Relaxed structures from a DFT study of S at the coincidence interface of Mo(110) with Si-terminated 3C-SiC(111)

They can include metastable forms and reference structures, such as a clean host or a free molecule. Learned potentials proposed many of the starting structures, and made any amorphous part.

A periodic cell (C40Mo69SSi40), relaxed in r2SCAN with the first 32 atoms held:
150
Lattice="-2.7286 7.7175 0 -10.9142 0 0 0.1092 -0.5503 23.1472" pbc="T T T"
Si -10.949 0.038 20.033
Si -5.492 0.038 20.033
Si -10.917 6.227 20.016
Si -5.46 6.227 20.016
Si -8.182 1.572 20.094
Si -2.725 1.572 20.094
Si -10.912 3.148 20.081
Si -5.455 3.148 20.081
Si -8.202 4.701 20.083
Si -2.745 4.701 20.083
C -7.278 0.025 20.551
C -1.821 0.025 20.551
C -10.006 4.699 20.576
C -4.549 4.699 20.576
C -12.711 6.24 20.667
C -7.254 6.24 20.667
C -10.028 1.592 20.796
C -4.571 1.592 20.796
C -7.26 3.145 20.77
C -1.803 3.145 20.77
Mo -10.318 -0.107 22.623
Mo -4.861 -0.107 22.623
Mo -8.581 2.448 22.64
Mo -3.124 2.448 22.64
Mo -12.339 5.031 22.587
Mo -6.882 5.031 22.587
Mo -7.63 -0.115 22.688
Mo -2.173 -0.115 22.688
Mo -11.343 2.441 22.689
Mo -5.886 2.441 22.689
Mo -9.587 5.02 22.696
Mo -4.13 5.02 22.696
Mo -9.599 1.702 1.724
Mo -6.867 1.719 1.685
Mo -4.144 1.704 1.721
Mo -1.405 1.719 1.686
Mo -10.542 4.269 1.674
Mo -7.812 4.289 1.712
Mo -5.089 4.27 1.675
Mo -2.354 4.291 1.716
Mo -11.453 6.839 1.717
Mo -5.995 6.841 1.716
Mo -8.693 6.859 1.726
Mo -3.236 6.859 1.724
Mo -10.521 0.414 3.935
Mo -5.072 0.42 3.934
Mo -11.434 2.983 3.928
Mo -8.695 2.982 3.924
Mo -5.966 2.986 3.927
Mo -3.24 2.99 3.915
Mo -12.331 5.555 3.925
Mo -9.612 5.568 3.948
Mo -6.874 5.553 3.929
Mo -4.151 5.571 3.943
Mo -7.792 0.413 3.959
Mo -2.338 0.412 3.951
Mo -1.422 1.7 6.141
Mo -10.507 4.252 6.131
Mo -5.038 4.254 6.137
Mo -8.674 6.835 6.143
Mo -5.969 6.842 6.139
Mo -9.624 1.703 6.167
Mo -6.891 1.687 6.182
Mo -4.173 1.701 6.162
Mo -7.761 4.24 6.156
Mo -2.326 4.266 6.158
Mo -3.226 6.841 6.156
Mo -11.419 6.862 6.175
Mo -9.541 5.518 8.282
Mo -5.08 0.387 8.394
Mo -7.865 0.471 8.403
Mo -2.411 0.46 8.359
Mo -11.38 2.963 8.432
Mo -8.695 2.955 8.426
Mo -3.234 2.995 8.408
Mo -12.281 5.455 8.405
Mo -6.749 5.472 8.381
Mo -4.084 5.614 8.404
Mo -10.554 0.377 8.452
Mo -5.896 2.963 8.451
S -9.593 6.975 10.156
Mo -1.708 -0.055 10.636
Mo -10.039 1.683 10.632
Mo -4.419 1.687 10.642
Mo -1.905 3.192 10.639
Mo -7.341 3.281 10.643
Mo -4.72 4.621 10.609
Mo -10.271 4.668 10.62
Mo -13.033 6.214 10.653
Mo -7.43 6.301 10.655
Si -5.531 0.107 12.526
Si -8.242 1.591 12.456
Si -5.553 3.141 12.518
Si -11.012 3.151 12.55
Si -8.28 4.708 12.543
Si -5.534 6.241 12.533
Si -11.05 6.274 12.504
Si -10.975 0.075 12.557
Si -2.775 1.598 12.555
Si -2.84 4.687 12.559
C -7.344 0.067 13.114
C -10.064 1.621 13.136
C -4.602 1.622 13.146
C -7.361 3.152 13.136
C -10.095 4.72 13.119
C -1.878 0.062 13.175
C -1.891 3.152 13.168
C -4.64 4.683 13.16
C -12.825 6.234 13.184
C -7.354 6.259 13.155
Si -7.33 0.062 15.017
Si -10.053 1.609 15.031
Si -4.598 1.611 15.041
Si -7.336 3.146 15.026
Si -10.063 4.7 15.028
Si -4.608 4.688 15.049
Si -7.327 6.238 15.042
Si -1.87 0.058 15.059
Si -1.875 3.146 15.057
Si -12.789 6.232 15.057
C -9.137 0.068 15.635
C -3.681 0.068 15.642
C -6.415 1.605 15.638
C -9.145 3.155 15.638
C -11.866 4.684 15.643
C -6.416 4.684 15.639
C -9.137 6.236 15.636
C -0.953 1.603 15.653
C -3.685 3.15 15.658
C -3.682 6.228 15.657
Si -9.119 0.06 17.535
Si -3.665 0.058 17.541
Si -6.404 1.602 17.549
Si -11.85 4.682 17.545
Si -6.399 4.681 17.541
Si -9.126 6.225 17.543
Si -0.943 1.6 17.559
Si -9.13 3.149 17.554
Si -3.673 3.147 17.565
Si -3.669 6.222 17.555
C -10.92 0.058 18.145
C -5.466 0.06 18.142
C -10.941 6.227 18.114
C -5.488 6.225 18.116
C -8.22 1.613 18.171
C -2.762 1.611 18.177
C -10.942 3.131 18.172
C -5.488 3.131 18.17
C -8.195 4.682 18.161
C -2.734 4.68 18.166

A periodic cell (C40Mo70SSi40), relaxed in r2SCAN with the first 32 atoms held:
151
Lattice="-2.7286 7.7175 0 -10.9142 0 0 0.1092 -0.5503 23.1472" pbc="T T T"
Si -10.949 0.038 20.033
Si -5.492 0.038 20.033
Si -10.917 6.227 20.016
Si -5.46 6.227 20.016
Si -8.182 1.572 20.094
Si -2.725 1.572 20.094
Si -10.912 3.148 20.081
Si -5.455 3.148 20.081
Si -8.202 4.701 20.083
Si -2.745 4.701 20.083
C -7.278 0.025 20.551
C -1.821 0.025 20.551
C -10.006 4.699 20.576
C -4.549 4.699 20.576
C -12.711 6.24 20.667
C -7.254 6.24 20.667
C -10.028 1.592 20.796
C -4.571 1.592 20.796
C -7.26 3.145 20.77
C -1.803 3.145 20.77
Mo -10.318 -0.107 22.623
Mo -4.861 -0.107 22.623
Mo -8.581 2.448 22.64
Mo -3.124 2.448 22.64
Mo -12.339 5.031 22.587
Mo -6.882 5.031 22.587
Mo -7.63 -0.115 22.688
Mo -2.173 -0.115 22.688
Mo -11.343 2.441 22.689
Mo -5.886 2.441 22.689
Mo -9.587 5.02 22.696
Mo -4.13 5.02 22.696
Mo -9.589 1.718 1.711
Mo -6.853 1.734 1.673
Mo -4.128 1.721 1.709
Mo -1.393 1.735 1.676
Mo -10.529 4.284 1.663
Mo -7.796 4.306 1.701
Mo -5.074 4.284 1.664
Mo -2.337 4.306 1.704
Mo -11.438 6.855 1.708
Mo -8.676 6.874 1.712
Mo -5.978 6.856 1.706
Mo -3.222 6.873 1.714
Mo -10.495 0.447 3.916
Mo -7.761 0.44 3.92
Mo -5.036 0.445 3.902
Mo -2.305 0.443 3.933
Mo -11.403 3.018 3.911
Mo -8.672 3.02 3.898
Mo -5.94 3.023 3.907
Mo -3.214 3.022 3.901
Mo -12.302 5.582 3.909
Mo -9.578 5.596 3.925
Mo -6.839 5.584 3.906
Mo -4.117 5.606 3.923
Mo -9.588 1.744 6.115
Mo -6.828 1.759 6.091
Mo -4.119 1.753 6.129
Mo -1.373 1.755 6.12
Mo -10.458 4.31 6.133
Mo -7.731 4.304 6.128
Mo -4.996 4.322 6.124
Mo -2.281 4.316 6.133
Mo -11.379 6.887 6.111
Mo -8.633 6.872 6.119
Mo -5.922 6.89 6.111
Mo -3.179 6.884 6.138
Mo -7.771 0.504 8.219
Mo -4.968 0.422 8.329
Mo -2.318 0.535 8.332
Mo -10.488 0.428 8.425
Mo -11.339 3.029 8.381
Mo -8.688 3.02 8.352
Mo -5.855 3.063 8.357
Mo -3.179 3.093 8.363
Mo -6.736 5.541 8.385
Mo -12.176 5.587 8.416
Mo -9.45 5.604 8.384
Mo -4.025 5.671 8.401
S -6.468 1.499 10.12
Mo -4.151 1.571 10.536
Mo -10.413 7.234 10.541
Mo -1.73 -0.09 10.618
Mo -10.051 1.637 10.628
Mo -1.861 3.175 10.61
Mo -7.57 3.546 10.602
Mo -10.247 4.566 10.564
Mo -4.745 4.644 10.612
Mo -7.529 6.302 10.634
Mo -13.01 6.19 10.687
Si -5.566 0.021 12.517
Si -8.348 1.58 12.502
Si -5.567 3.154 12.499
Si -5.587 6.221 12.525
Si -0.117 0.026 12.59
Si -2.784 1.563 12.588
Si -11.039 3.116 12.564
Si -2.869 4.64 12.562
Si -8.352 4.717 12.605
Si -11.084 6.159 12.621
C -7.394 0.047 13.114
C -4.667 1.589 13.111
C -7.393 3.118 13.115
C -1.918 0.022 13.211
C -10.127 1.574 13.177
C -1.92 3.118 13.195
C -10.136 4.653 13.222
C -4.669 4.67 13.163
C -12.868 6.185 13.217
C -7.386 6.227 13.196
Si -7.356 0.041 15.029
Si -4.63 1.589 15.028
Si -7.361 3.124 15.025
Si -1.897 0.032 15.084
Si -10.087 1.581 15.064
Si -1.899 3.124 15.078
Si -10.091 4.662 15.093
Si -4.633 4.67 15.052
Si -12.821 6.202 15.088
Si -7.351 6.221 15.067
C -9.16 0.041 15.648
C -6.44 1.584 15.635
C -6.44 4.661 15.643
C -3.709 0.055 15.654
C -0.98 1.58 15.676
C -9.162 3.122 15.665
C -3.714 3.127 15.656
C -11.896 4.659 15.68
C -9.163 6.218 15.655
C -3.709 6.205 15.678
Si -9.132 0.044 17.547
Si -3.681 0.05 17.549
Si -6.413 4.667 17.545
Si -6.418 1.589 17.552
Si -0.959 1.587 17.573
Si -9.139 3.132 17.57
Si -3.69 3.133 17.566
Si -11.869 4.667 17.566
Si -9.141 6.216 17.557
Si -3.686 6.207 17.568
C -10.932 0.045 18.149
C -5.479 0.051 18.146
C -10.955 6.215 18.122
C -5.504 6.215 18.119
C -8.229 1.598 18.178
C -2.776 1.601 18.182
C -10.953 3.118 18.18
C -5.502 3.119 18.171
C -8.206 4.671 18.165
C -2.751 4.666 18.174

A periodic cell (C40Mo69SSi40), relaxed in r2SCAN with the first 32 atoms held:
150
Lattice="-2.7286 7.7175 0 -10.9142 0 0 0.1092 -0.5503 23.1472" pbc="T T T"
Si -10.949 0.038 20.033
Si -5.492 0.038 20.033
Si -10.917 6.227 20.016
Si -5.46 6.227 20.016
Si -8.182 1.572 20.094
Si -2.725 1.572 20.094
Si -10.912 3.148 20.081
Si -5.455 3.148 20.081
Si -8.202 4.701 20.083
Si -2.745 4.701 20.083
C -7.278 0.025 20.551
C -1.821 0.025 20.551
C -10.006 4.699 20.576
C -4.549 4.699 20.576
C -12.711 6.24 20.667
C -7.254 6.24 20.667
C -10.028 1.592 20.796
C -4.571 1.592 20.796
C -7.26 3.145 20.77
C -1.803 3.145 20.77
Mo -10.318 -0.107 22.623
Mo -4.861 -0.107 22.623
Mo -8.581 2.448 22.64
Mo -3.124 2.448 22.64
Mo -12.339 5.031 22.587
Mo -6.882 5.031 22.587
Mo -7.63 -0.115 22.688
Mo -2.173 -0.115 22.688
Mo -11.343 2.441 22.689
Mo -5.886 2.441 22.689
Mo -9.587 5.02 22.696
Mo -4.13 5.02 22.696
Mo -9.607 1.728 1.722
Mo -6.871 1.74 1.686
Mo -4.156 1.726 1.725
Mo -1.42 1.739 1.685
Mo -10.555 4.291 1.672
Mo -7.819 4.312 1.716
Mo -5.099 4.292 1.679
Mo -2.365 4.312 1.712
Mo -11.46 6.863 1.717
Mo -8.701 6.881 1.729
Mo -6.005 6.862 1.72
Mo -3.246 6.883 1.726
Mo -10.549 0.458 3.921
Mo -5.084 0.464 3.94
Mo -11.45 3.028 3.923
Mo -8.718 3.03 3.913
Mo -5.996 3.036 3.941
Mo -3.26 3.034 3.92
Mo -12.352 5.602 3.925
Mo -9.624 5.615 3.949
Mo -6.891 5.602 3.944
Mo -7.812 0.458 3.952
Mo -2.36 0.457 3.954
Mo -4.18 5.617 3.952
Mo -1.454 1.756 6.141
Mo -10.535 4.316 6.11
Mo -2.357 4.323 6.143
Mo -11.474 6.924 6.139
Mo -9.641 1.781 6.153
Mo -6.908 1.779 6.16
Mo -4.192 1.761 6.169
Mo -7.799 4.349 6.193
Mo -5.064 4.329 6.155
Mo -8.726 6.92 6.159
Mo -6.01 6.9 6.194
Mo -3.269 6.906 6.156
Mo -9.665 5.651 8.291
Mo -10.612 0.459 8.417
Mo -5.164 0.489 8.438
Mo -7.913 0.59 8.404
Mo -2.43 0.581 8.413
Mo -11.414 3.044 8.401
Mo -8.762 3.068 8.406
Mo -5.96 3.09 8.417
Mo -3.277 3.077 8.402
Mo -12.331 5.548 8.363
Mo -6.783 5.578 8.437
Mo -4.119 5.688 8.427
S -8.294 6.113 10.149
Mo -9.952 1.594 10.618
Mo -4.486 1.707 10.642
Mo -1.851 3.085 10.631
Mo -10.194 4.505 10.614
Mo -4.62 4.518 10.63
Mo -12.87 6.291 10.624
Mo -1.63 -0.123 10.655
Mo -7.137 -0.022 10.691
Mo -7.308 2.93 10.674
Si -5.443 0.022 12.539
Si -2.746 1.531 12.516
Si -10.967 3.072 12.545
Si -5.513 3.101 12.542
Si -8.188 4.606 12.485
Si -2.78 4.644 12.512
Si -10.961 6.181 12.527
Si -5.525 6.163 12.465
Si -10.937 0.009 12.582
Si -8.223 1.523 12.569
C -1.848 -0.01 13.146
C -4.558 1.566 13.146
C -1.848 3.091 13.145
C -10.018 4.63 13.104
C -4.582 4.641 13.143
C -7.308 6.167 13.118
C -7.285 -0.011 13.165
C -10.035 1.547 13.166
C -7.308 3.066 13.168
C -12.755 6.175 13.169
Si -7.291 0.012 15.049
Si -1.846 0.011 15.034
Si -4.566 1.569 15.04
Si -7.3 3.1 15.05
Si -1.848 3.103 15.039
Si -10.021 4.647 15.021
Si -4.57 4.65 15.03
Si -7.295 6.184 15.019
Si -10.03 1.562 15.059
Si -12.749 6.186 15.053
C -9.106 0.025 15.644
C -3.654 0.023 15.63
C -0.934 1.56 15.648
C -9.115 3.11 15.648
C -3.656 3.113 15.65
C -11.831 4.639 15.633
C -6.38 4.642 15.636
C -9.103 6.186 15.639
C -3.648 6.191 15.643
C -6.382 1.56 15.652
Si -9.102 0.034 17.543
Si -3.648 0.032 17.534
Si -11.832 4.656 17.54
Si -6.377 4.658 17.538
Si -9.106 6.196 17.545
Si -3.651 6.2 17.547
Si -6.383 1.576 17.557
Si -0.932 1.576 17.556
Si -9.113 3.125 17.561
Si -3.655 3.125 17.559
C -10.907 0.038 18.143
C -5.45 0.036 18.142
C -10.925 6.203 18.113
C -5.47 6.205 18.113
C -8.205 1.591 18.174
C -2.75 1.59 18.173
C -10.929 3.108 18.171
C -5.471 3.11 18.171
C -8.176 4.659 18.163
C -2.718 4.66 18.161

A periodic cell (C40Mo70SSi40), relaxed in r2SCAN with the first 32 atoms held:
151
Lattice="-2.7286 7.7175 0 -10.9142 0 0 0.1092 -0.5503 23.1472" pbc="T T T"
Si -10.949 0.038 20.033
Si -5.492 0.038 20.033
Si -10.917 6.227 20.016
Si -5.46 6.227 20.016
Si -8.182 1.572 20.094
Si -2.725 1.572 20.094
Si -10.912 3.148 20.081
Si -5.455 3.148 20.081
Si -8.202 4.701 20.083
Si -2.745 4.701 20.083
C -7.278 0.025 20.551
C -1.821 0.025 20.551
C -10.006 4.699 20.576
C -4.549 4.699 20.576
C -12.711 6.24 20.667
C -7.254 6.24 20.667
C -10.028 1.592 20.796
C -4.571 1.592 20.796
C -7.26 3.145 20.77
C -1.803 3.145 20.77
Mo -10.318 -0.107 22.623
Mo -4.861 -0.107 22.623
Mo -8.581 2.448 22.64
Mo -3.124 2.448 22.64
Mo -12.339 5.031 22.587
Mo -6.882 5.031 22.587
Mo -7.63 -0.115 22.688
Mo -2.173 -0.115 22.688
Mo -11.343 2.441 22.689
Mo -5.886 2.441 22.689
Mo -9.587 5.02 22.696
Mo -4.13 5.02 22.696
Mo -9.599 1.701 1.71
Mo -6.863 1.717 1.674
Mo -4.136 1.704 1.71
Mo -1.4 1.718 1.676
Mo -10.538 4.268 1.666
Mo -7.805 4.286 1.699
Mo -5.083 4.268 1.664
Mo -2.347 4.288 1.705
Mo -11.45 6.836 1.704
Mo -5.986 6.838 1.704
Mo -8.683 6.856 1.71
Mo -3.232 6.855 1.716
Mo -10.519 0.412 3.91
Mo -7.78 0.403 3.911
Mo -5.055 0.406 3.904
Mo -2.328 0.406 3.933
Mo -11.426 2.979 3.918
Mo -8.689 2.985 3.902
Mo -5.959 2.988 3.903
Mo -3.236 2.981 3.897
Mo -12.32 5.543 3.913
Mo -6.861 5.549 3.908
Mo -9.595 5.555 3.921
Mo -4.139 5.568 3.932
Mo -9.612 1.696 6.127
Mo -6.856 1.7 6.076
Mo -4.149 1.708 6.125
Mo -1.409 1.699 6.128
Mo -10.467 4.246 6.145
Mo -7.758 4.238 6.142
Mo -5.031 4.262 6.125
Mo -11.431 6.82 6.076
Mo -8.653 6.821 6.108
Mo -5.955 6.832 6.119
Mo -3.222 6.835 6.131
Mo -2.311 4.258 6.154
Mo -7.806 0.402 8.148
Mo -5.054 0.391 8.343
Mo -2.397 0.45 8.346
Mo -12.259 5.469 8.332
Mo -9.48 5.507 8.341
Mo -10.591 0.375 8.421
Mo -11.37 2.95 8.409
Mo -8.663 2.913 8.434
Mo -5.931 2.938 8.382
Mo -3.245 3.002 8.388
Mo -6.803 5.472 8.391
Mo -4.074 5.602 8.395
S -10.905 6.748 10.057
Mo -6.907 0.916 10.468
Mo -1.729 -0.037 10.629
Mo -10.041 1.645 10.61
Mo -4.374 1.689 10.568
Mo -1.891 3.179 10.62
Mo -10.305 4.581 10.649
Mo -4.743 4.657 10.595
Mo -7.396 6.393 10.645
Mo -7.363 3.458 10.661
Mo -13.106 6.205 10.698
Si -5.53 0.116 12.53
Si -8.295 1.676 12.539
Si -5.564 3.153 12.52
Si -5.548 6.252 12.53
Si -0.09 0.074 12.569
Si -2.792 1.6 12.572
Si -11.038 3.126 12.575
Si -2.866 4.666 12.574
Si -8.318 4.779 12.561
Si -11.037 6.205 12.61
C -7.383 0.08 13.091
C -1.894 0.066 13.201
C -10.09 1.613 13.17
C -4.624 1.636 13.168
C -1.91 3.146 13.194
C -7.381 3.208 13.164
C -10.108 4.686 13.19
C -4.659 4.692 13.178
C -12.835 6.224 13.186
C -7.368 6.292 13.174
Si -7.341 0.076 15.028
Si -7.345 3.175 15.048
Si -1.882 0.064 15.075
Si -10.069 1.61 15.063
Si -4.607 1.623 15.057
Si -1.889 3.15 15.078
Si -10.072 4.691 15.074
Si -4.62 4.698 15.061
Si -12.803 6.233 15.069
Si -7.334 6.257 15.055
C -9.145 0.069 15.643
C -6.428 1.618 15.641
C -9.148 6.247 15.642
C -3.691 0.081 15.659
C -0.964 1.607 15.672
C -9.152 3.153 15.667
C -3.698 3.16 15.673
C -11.88 4.688 15.662
C -6.425 4.703 15.655
C -3.69 6.235 15.668
Si -9.123 0.061 17.545
Si -3.67 0.065 17.551
Si -6.411 1.607 17.555
Si -0.95 1.604 17.571
Si -9.134 3.151 17.571
Si -3.68 3.152 17.574
Si -11.859 4.685 17.558
Si -6.404 4.69 17.551
Si -9.132 6.233 17.551
Si -3.674 6.226 17.563
C -10.924 0.061 18.148
C -5.472 0.065 18.144
C -10.946 6.23 18.118
C -5.491 6.231 18.121
C -8.224 1.614 18.177
C -2.768 1.616 18.183
C -10.947 3.134 18.178
C -5.495 3.136 18.173
C -8.2 4.687 18.165
C -2.74 4.684 18.172

A periodic cell (C40Mo70SSi40), relaxed in r2SCAN with the first 32 atoms held:
151
Lattice="-2.7286 7.7175 0 -10.9142 0 0 0.1092 -0.5503 23.1472" pbc="T T T"
Si -10.949 0.038 20.033
Si -5.492 0.038 20.033
Si -10.917 6.227 20.016
Si -5.46 6.227 20.016
Si -8.182 1.572 20.094
Si -2.725 1.572 20.094
Si -10.912 3.148 20.081
Si -5.455 3.148 20.081
Si -8.202 4.701 20.083
Si -2.745 4.701 20.083
C -7.278 0.025 20.551
C -1.821 0.025 20.551
C -10.006 4.699 20.576
C -4.549 4.699 20.576
C -12.711 6.24 20.667
C -7.254 6.24 20.667
C -10.028 1.592 20.796
C -4.571 1.592 20.796
C -7.26 3.145 20.77
C -1.803 3.145 20.77
Mo -10.318 -0.107 22.623
Mo -4.861 -0.107 22.623
Mo -8.581 2.448 22.64
Mo -3.124 2.448 22.64
Mo -12.339 5.031 22.587
Mo -6.882 5.031 22.587
Mo -7.63 -0.115 22.688
Mo -2.173 -0.115 22.688
Mo -11.343 2.441 22.689
Mo -5.886 2.441 22.689
Mo -9.587 5.02 22.696
Mo -4.13 5.02 22.696
Mo -9.616 1.725 1.711
Mo -6.88 1.741 1.676
Mo -4.162 1.725 1.709
Mo -1.423 1.738 1.677
Mo -10.56 4.29 1.666
Mo -7.825 4.31 1.7
Mo -5.103 4.293 1.666
Mo -2.368 4.31 1.702
Mo -11.468 6.861 1.706
Mo -8.708 6.88 1.716
Mo -6.01 6.863 1.706
Mo -3.247 6.881 1.716
Mo -10.557 0.453 3.907
Mo -7.829 0.454 3.929
Mo -5.1 0.461 3.913
Mo -2.366 0.458 3.924
Mo -11.456 3.025 3.913
Mo -8.734 3.029 3.902
Mo -6.005 3.03 3.907
Mo -3.269 3.029 3.897
Mo -12.358 5.596 3.918
Mo -9.64 5.612 3.918
Mo -6.908 5.598 3.909
Mo -4.187 5.617 3.928
Mo -6.938 1.773 6.12
Mo -4.203 1.762 6.127
Mo -1.467 1.752 6.12
Mo -10.538 4.318 6.126
Mo -7.84 4.317 6.12
Mo -5.075 4.331 6.1
Mo -2.376 4.319 6.115
Mo -11.471 6.905 6.114
Mo -8.752 6.908 6.137
Mo -6.03 6.905 6.128
Mo -3.284 6.903 6.13
Mo -9.656 1.758 6.15
Mo -11.456 3.014 8.343
Mo -5.966 3.093 8.309
Mo -3.306 3.071 8.347
Mo -12.345 5.548 8.324
Mo -6.872 5.594 8.258
Mo -10.628 0.439 8.405
Mo -5.216 0.512 8.387
Mo -2.482 0.513 8.404
Mo -7.923 0.557 8.393
Mo -8.784 3.057 8.403
Mo -9.661 5.681 8.354
Mo -4.156 5.678 8.401
S -8.219 4.651 10.371
Mo -4.368 1.658 10.533
Mo -10.612 4.616 10.51
Mo -6.964 6.682 10.528
Mo -7.084 -0.135 10.645
Mo -9.952 1.552 10.599
Mo -7.047 2.56 10.559
Mo -1.909 3.036 10.585
Mo -4.618 4.549 10.597
Mo -12.919 6.268 10.597
Mo -1.639 -0.013 10.672
Si -5.447 0.038 12.549
Si -8.208 1.5 12.53
Si -10.959 3.055 12.522
Si -5.451 3.089 12.54
Si -2.744 4.629 12.516
Si -10.961 6.172 12.543
Si -5.444 6.178 12.542
Si -10.913 -0.005 12.595
Si -2.742 1.53 12.575
Si -8.214 4.628 12.626
C -7.291 3.079 13.126
C -10.02 4.615 13.138
C -7.279 6.168 13.141
C -7.279 -0.019 13.169
C -1.812 0.001 13.201
C -10.009 1.54 13.162
C -4.55 1.556 13.204
C -1.832 3.08 13.179
C -4.546 4.631 13.161
C -12.744 6.169 13.198
Si -7.286 3.091 15.047
Si -7.285 0.005 15.052
Si -1.823 0.016 15.073
Si -10.015 1.56 15.054
Si -4.556 1.567 15.076
Si -1.836 3.101 15.061
Si -10.027 4.639 15.053
Si -4.553 4.647 15.05
Si -12.743 6.185 15.071
Si -7.278 6.191 15.053
C -6.37 4.637 15.639
C -9.093 6.183 15.648
C -9.096 0.023 15.651
C -3.64 0.022 15.656
C -6.378 1.555 15.66
C -0.915 1.563 15.669
C -9.101 3.105 15.654
C -3.645 3.111 15.673
C -11.828 4.638 15.658
C -3.638 6.187 15.667
Si -9.096 0.033 17.547
Si -6.372 4.654 17.545
Si -3.641 0.03 17.551
Si -6.382 1.575 17.564
Si -0.92 1.576 17.567
Si -9.104 3.122 17.566
Si -3.648 3.124 17.573
Si -11.827 4.655 17.554
Si -9.1 6.196 17.554
Si -3.644 6.196 17.562
C -10.901 0.036 18.149
C -5.446 0.036 18.146
C -10.92 6.203 18.117
C -5.466 6.2 18.119
C -8.201 1.589 18.179
C -2.743 1.588 18.18
C -10.92 3.109 18.177
C -5.467 3.107 18.174
C -8.171 4.658 18.166
C -2.713 4.659 18.172

A periodic cell (C40Mo70SSi40), relaxed in r2SCAN with the first 32 atoms held:
151
Lattice="-2.7286 7.7175 0 -10.9142 0 0 0.1092 -0.5503 23.1472" pbc="T T T"
Si -10.949 0.038 20.033
Si -5.492 0.038 20.033
Si -10.917 6.227 20.016
Si -5.46 6.227 20.016
Si -8.182 1.572 20.094
Si -2.725 1.572 20.094
Si -10.912 3.148 20.081
Si -5.455 3.148 20.081
Si -8.202 4.701 20.083
Si -2.745 4.701 20.083
C -7.278 0.025 20.551
C -1.821 0.025 20.551
C -10.006 4.699 20.576
C -4.549 4.699 20.576
C -12.711 6.24 20.667
C -7.254 6.24 20.667
C -10.028 1.592 20.796
C -4.571 1.592 20.796
C -7.26 3.145 20.77
C -1.803 3.145 20.77
Mo -10.318 -0.107 22.623
Mo -4.861 -0.107 22.623
Mo -8.581 2.448 22.64
Mo -3.124 2.448 22.64
Mo -12.339 5.031 22.587
Mo -6.882 5.031 22.587
Mo -7.63 -0.115 22.688
Mo -2.173 -0.115 22.688
Mo -11.343 2.441 22.689
Mo -5.886 2.441 22.689
Mo -9.587 5.02 22.696
Mo -4.13 5.02 22.696
Mo -9.641 1.661 1.711
Mo -6.901 1.684 1.676
Mo -4.183 1.663 1.713
Mo -1.445 1.682 1.676
Mo -10.581 4.232 1.664
Mo -7.847 4.244 1.701
Mo -5.123 4.235 1.668
Mo -2.397 4.245 1.705
Mo -11.498 6.799 1.7
Mo -8.731 6.82 1.715
Mo -6.037 6.799 1.702
Mo -3.28 6.818 1.716
Mo -10.607 0.341 3.908
Mo -7.868 0.334 3.923
Mo -5.143 0.347 3.91
Mo -2.419 0.337 3.935
Mo -11.51 2.904 3.913
Mo -8.766 2.904 3.903
Mo -6.04 2.911 3.915
Mo -3.318 2.919 3.906
Mo -12.413 5.482 3.914
Mo -9.684 5.488 3.907
Mo -6.948 5.475 3.907
Mo -4.236 5.495 3.933
Mo -6.998 1.565 6.131
Mo -1.547 1.585 6.126
Mo -10.632 4.107 6.069
Mo -7.884 4.113 6.126
Mo -5.162 4.149 6.147
Mo -2.457 4.149 6.149
Mo -11.573 6.717 6.086
Mo -8.795 6.716 6.088
Mo -6.108 6.731 6.122
Mo -3.357 6.733 6.129
Mo -9.718 1.573 6.153
Mo -4.281 1.593 6.156
Mo -9.758 5.333 8.152
Mo -8.03 0.179 8.31
Mo -10.695 0.279 8.384
Mo -5.241 0.269 8.358
Mo -2.576 0.31 8.357
Mo -11.53 2.813 8.396
Mo -8.779 2.778 8.446
Mo -6.057 2.804 8.445
Mo -3.357 2.866 8.421
Mo -12.455 5.331 8.393
Mo -6.985 5.31 8.351
Mo -4.276 5.529 8.375
S -8.939 6.417 10.089
Mo -1.549 0.188 10.591
Mo -7.321 0.716 10.604
Mo -9.953 1.692 10.607
Mo -4.466 1.724 10.628
Mo -10.254 4.449 10.551
Mo -4.526 4.646 10.628
Mo -12.742 6.374 10.622
Mo -6.622 6.445 10.569
Mo -1.88 3.291 10.68
Mo -7.281 3.417 10.675
Si -5.408 0.2 12.502
Si -2.706 1.669 12.542
Si -8.168 4.797 12.518
Si -10.953 6.343 12.478
Si -10.884 0.15 12.579
Si -8.204 1.756 12.627
Si -10.941 3.209 12.584
Si -5.451 3.251 12.556
Si -2.723 4.78 12.568
Si -5.362 6.324 12.623
C -7.253 0.151 13.107
C -9.997 4.799 13.102
C -7.26 6.346 13.121
C -1.767 0.157 13.216
C -9.999 1.698 13.203
C -4.521 1.711 13.166
C -1.815 3.22 13.186
C -7.261 3.268 13.196
C -4.51 4.767 13.221
C -12.722 6.322 13.19
Si -7.258 0.12 15.021
Si -9.996 4.757 15.02
Si -7.259 6.303 15.031
Si -1.796 0.125 15.09
Si -9.999 1.667 15.085
Si -4.535 1.67 15.055
Si -7.264 3.222 15.069
Si -1.817 3.2 15.069
Si -4.527 4.747 15.091
Si -12.717 6.291 15.066
C -9.069 0.121 15.646
C -3.619 0.123 15.649
C -6.356 1.659 15.648
C -11.803 4.736 15.645
C -9.073 6.291 15.627
C -0.897 1.663 15.687
C -9.086 3.215 15.658
C -3.624 3.198 15.682
C -6.349 4.753 15.656
C -3.61 6.289 15.678
Si -9.078 0.091 17.546
Si -3.63 0.089 17.548
Si -11.813 4.713 17.547
Si -9.088 6.258 17.543
Si -6.369 1.632 17.557
Si -0.91 1.635 17.579
Si -9.095 3.186 17.567
Si -3.636 3.176 17.578
Si -6.362 4.721 17.552
Si -3.627 6.257 17.569
C -5.436 0.086 18.144
C -10.907 6.254 18.113
C -5.452 6.257 18.122
C -10.885 0.089 18.153
C -8.189 1.643 18.176
C -2.733 1.637 18.186
C -10.911 3.161 18.178
C -5.458 3.159 18.172
C -8.162 4.714 18.165
C -2.7 4.707 18.171
